Relaxed crystal structures

FeIr (P4/mmm), no spin, relaxed in r2SCAN:
{"group": "P4/mmm", "cell": {"a": 2.61, "c": 3.58}, "sites": [["Fe", "1a", 0, 0, 0], ["Ir", "1d", 0.5, 0.5, 0.5]]}

FeOs (Pm-3m), relaxed in r2SCAN:
{"group": "Pm-3m", "cell": {"a": 2.958}, "sites": [["Fe", "1a", 0, 0, 0], ["Os", "1b", 0.5, 0.5, 0.5]]}
